Relaxed structures: amorphous In75Ge25 oxide

A learned potential made each cell by melting and quenching, and DFT then relaxed it at 0 K.

A cell of the glass, with its volume free (Ge10In28O62), relaxed in r2SCAN+rVV10:
100
Lattice="11.0555 0 0 0 11.0555 0 0 0 11.0555" pbc="T T T"
In 9.839 4.079 0.328
O 10.343 8.278 0.266
O 2.753 5.29 0.549
Ge 4.384 8.621 0.696
O 7.524 8.664 0.687
O 2.691 8.14 1.091
O 0.613 0.124 1.318
In 2.792 0.41 1.264
O 2.632 2.783 1.313
O 8.993 5.742 1.436
Ge 10.379 6.911 1.365
Ge 6.165 1.485 1.659
In 4.327 4.169 1.75
Ge 2.425 6.551 1.715
O 6.254 3.152 2.239
O 5.257 8.707 2.209
O 10.068 3.394 2.262
O 0.774 6.398 2.32
In 7.536 7.509 2.329
O 4.667 0.786 2.386
O 7.308 0.522 2.568
In 0.932 2.774 2.802
O 3.689 6.043 2.839
O 9.665 7.678 2.869
O 2.062 0.918 3.249
In 0.28 10.612 3.357
In 8.983 4.739 3.536
O 7.064 5.819 3.533
In 5.888 10.249 3.548
O 1.323 8.857 3.717
O 4.076 3.556 3.77
O 9.408 10.363 3.987
In 8.598 1.18 4.146
O 7.079 8.608 4.101
O 10.766 1.681 4.242
O 1.362 4.189 4.204
In 6.102 3.518 4.411
In 11.049 7.325 4.433
In 3.643 1.488 4.462
O 8.097 3.114 4.581
In 3.128 5.289 4.728
O 4.289 10.543 4.882
In 6.135 7.029 5.083
In 2.839 9.121 5.056
O 9.937 5.576 5.186
O 7.068 0.077 5.325
O 4.097 7.348 5.351
O 1.537 6.554 5.623
In 8.375 9.445 5.635
Ge 0.545 1.488 5.83
O 5.128 2.195 5.794
O 5.677 5.066 5.777
O 0.688 10.823 5.792
O 2.216 2.042 5.982
O 10.011 8.19 6.053
In 0.625 4.66 6.155
O 10.767 2.763 6.739
O 7.254 7.748 6.722
O 2.893 4.722 6.767
In 5.942 0.642 7.033
O 2.122 8.919 6.953
O 9.333 10.529 7.222
In 3.153 7.131 7.289
In 9.092 6.752 7.382
In 0.155 9.452 7.396
In 3.564 2.849 7.485
O 7.945 4.927 7.496
Ge 6.186 4.959 7.456
O 4.139 0.903 8.043
O 7.542 1.738 8.109
O 10.735 5.076 8.119
In 9.265 3.197 8.164
O 5.509 3.547 8.216
O 5.234 6.243 8.225
O 4.326 8.812 8.181
O 6.893 10.317 8.411
Ge 8.484 0.185 8.616
O 10.698 7.655 8.565
In 6.203 8.267 8.718
In 3.138 10.364 8.93
O 9.819 1.374 9.101
O 2.218 6.522 9.076
O 1.071 10.266 9.072
Ge 0.479 6.279 9.231
O 8.129 7.609 9.276
O 2.893 3.717 9.372
In 4.021 5.624 9.946
In 6.519 2.99 9.956
O 8.417 3.789 9.992
O 9.144 10.293 10.063
O 2.33 1.126 10.34
In 0.075 0.433 10.402
Ge 2.083 2.856 10.636
O 5.036 7.465 10.614
Ge 8.789 8.641 10.559
O 0.339 2.835 10.737
O 11.05 5.802 10.866
O 6.242 1.294 11.011
O 5.306 4.363 10.988
O 3.918 10.17 11.036

A cell of the glass, with its volume free (Ge9In28O60), relaxed in r2SCAN+rVV10:
97
Lattice="10.7754 0 0 0 10.7754 0 0 0 10.7754" pbc="T T T"
In 2.41 1.665 0.2
O 2.764 6.671 0.269
O 3.992 9.661 0.432
O 7.98 2.487 0.461
In 1.337 4.989 0.501
O 0.781 0.533 0.816
O 10.725 3.439 0.808
In 4.483 5.513 0.791
O 8.728 8.009 0.925
In 7.906 0.397 1.007
O 6.526 9.49 1.073
O 10.61 6.233 1.225
Ge 6.898 7.678 1.305
Ge 5.045 10.71 1.549
O 5.701 3.903 1.572
O 7.702 5.948 1.623
In 3.067 8.271 1.7
O 3.738 1.273 1.758
O 2.864 4.486 1.991
O 5.124 7.164 1.999
Ge 9.32 6.771 2.321
O 6.256 1.08 2.425
O 8.996 0.143 2.797
In 0.317 0.157 2.775
In 4.731 2.755 3.006
O 1.856 9.512 2.991
In 7.328 4.474 3.056
O 7.37 8.009 3.094
O 4.53 9.692 3.098
O 2.324 6.979 3.338
O 10.205 7.996 3.269
O 8.825 2.942 3.388
Ge 2.637 5.292 3.528
O 9.116 5.654 3.794
In 7.624 1.389 4.091
In 5.553 8.054 4.071
In 8.719 9.232 4.11
O 1.317 1.274 4.185
O 4.13 4.671 4.221
In 3.125 0.038 4.286
O 1.384 4.474 4.428
O 6.386 3.079 4.546
O 6.434 5.892 4.508
O 3.858 1.935 4.616
In 10.138 3.933 4.604
In 1.096 8.185 4.64
O 6.895 10.239 4.694
O 10.559 9.904 4.96
O 4.141 6.928 5.438
In 2.39 3 5.657
Ge 5.107 5.426 5.666
O 2.789 9.191 5.709
In 8.111 6.261 5.876
O 8.368 8.266 5.909
In 0.421 0.667 6.124
O 0.157 2.693 6.152
O 5.605 8.731 6.194
O 7.748 1.124 6.333
O 9.32 4.736 6.402
Ge 6.499 10.328 6.46
O 5.08 0.656 6.65
O 4.515 3.996 6.627
O 0.555 7.489 6.58
O 2.427 1.049 6.675
In 6.046 2.546 6.654
Ge 3.956 8.322 6.761
O 6.364 5.758 7.013
O 1.97 4.327 7.311
In 9.7 8.593 7.441
In 10.699 4.092 7.802
O 10.172 10.638 7.752
Ge 3.525 0.603 7.993
O 3.591 7.087 7.987
O 7.064 10.033 8.149
O 4.035 9.641 8.216
In 8.422 1.071 8.405
In 1.61 7.041 8.356
O 8.576 7.092 8.405
O 7.042 2.695 8.482
In 3.574 4.062 8.554
O 4.277 2.048 8.738
O 9.923 2.576 9.045
In 6.935 5.857 9.002
O 2.153 0.514 9.25
O 0.493 5.566 9.29
O 0.25 8.395 9.31
O 5.255 4.692 9.734
In 5.628 9.425 9.716
In 0.255 10.458 9.77
O 8.61 4.899 9.961
O 8.987 10.753 10.118
In 9.685 6.853 10.165
In 6.027 2.734 10.326
O 6.231 7.391 10.322
O 2.658 3.616 10.357
Ge 9.336 3.382 10.557
O 5.816 0.688 10.672
